Relaxed point defects in Ge2SbTe4 (C2/m)

Each is one defect in a periodic cell, named by the atoms that it adds and removes. Nearby atoms may have rearranged, and its site needn't be the most stable one. Unless it was free, the lattice is the bulk crystal's, which may come from another functional.

One interstitial Se atom (Ge20Sb10SeTe40), relaxed in r2SCAN+rVV10 with the lattice free:
71
Lattice="-6.3393 0 12.8494 11.3197 10.3183 -6.3458 -11.3196 10.3184 6.3459" pbc="T T T"
Te 7.525 10.373 -2.989
Ge 4.966 10.455 -1.759
Ge 4.966 14.306 -1.759
Ge 5.141 6.163 -1.436
Te 2.236 10.352 -0.281
Te 2.236 14.409 -0.281
Te 2.221 6.193 -0.234
Sb -0.008 8.292 0.293
Te 5.984 12.38 0.322
Sb -0.008 16.469 0.293
Te 5.944 8.247 0.4
Ge 3.107 12.38 1.694
Ge 3.264 8.191 1.958
Te 0.681 4.153 2.987
Te 0.618 12.38 2.988
Te 0.643 8.213 3.118
Te 0.643 16.548 3.118
Te -3.795 4.069 3.357
Te -3.89 12.38 3.388
Te -3.762 8.226 3.495
Te 4.22 10.302 3.473
Te -3.762 16.535 3.495
Ge -6.515 12.38 3.756
Ge 1.647 10.439 4.65
Ge 1.647 14.322 4.65
Ge 1.829 6.077 4.866
Ge -6.179 8.28 4.91
Se -7.436 12.38 5.997
Te -9.099 8.25 6.112
Te -0.822 6.163 6.192
Te -1.004 10.368 6.154
Sb -3.2 12.38 6.249
Te -1.004 14.392 6.154
Sb -3.065 4.102 6.313
Te -5.376 6.195 6.745
Te 2.708 12.38 6.678
Te 2.727 8.137 6.823
Sb -3.106 8.251 6.817
Sb -3.106 16.51 6.817
Te -5.248 10.146 6.895
Te -5.248 14.615 6.895
Ge -0.007 12.38 8.083
Ge -8.067 10.028 8.196
Ge -8.067 14.732 8.196
Ge -8.056 6.251 8.304
Ge 0.191 8.215 8.444
Te -2.496 4.325 9.344
Te -10.639 10.289 9.333
Te -2.495 12.38 9.448
Te -2.438 8.233 9.614
Te -2.438 16.527 9.614
Te -7.016 12.38 9.738
Te -7.1 4.141 9.819
Te -6.982 8.203 9.901
Te -6.982 16.557 9.901
Ge -9.633 12.38 10.817
Ge -9.49 8.366 11.212
Te -4.789 2.062 11.427
Te -12.142 8.279 12.538
Te -12.267 12.38 12.462
Sb -6.243 12.38 12.511
Sb -14.385 10.34 12.659
Sb -6.398 4.234 12.795
Sb -6.398 20.526 12.795
Te -8.549 10.324 13.125
Te -8.549 14.436 13.125
Te -8.593 6.305 13.169
Ge -11.151 10.036 14.505
Ge -11.151 14.725 14.505
Ge -11.128 6.227 14.79
Te -13.816 10.117 15.69
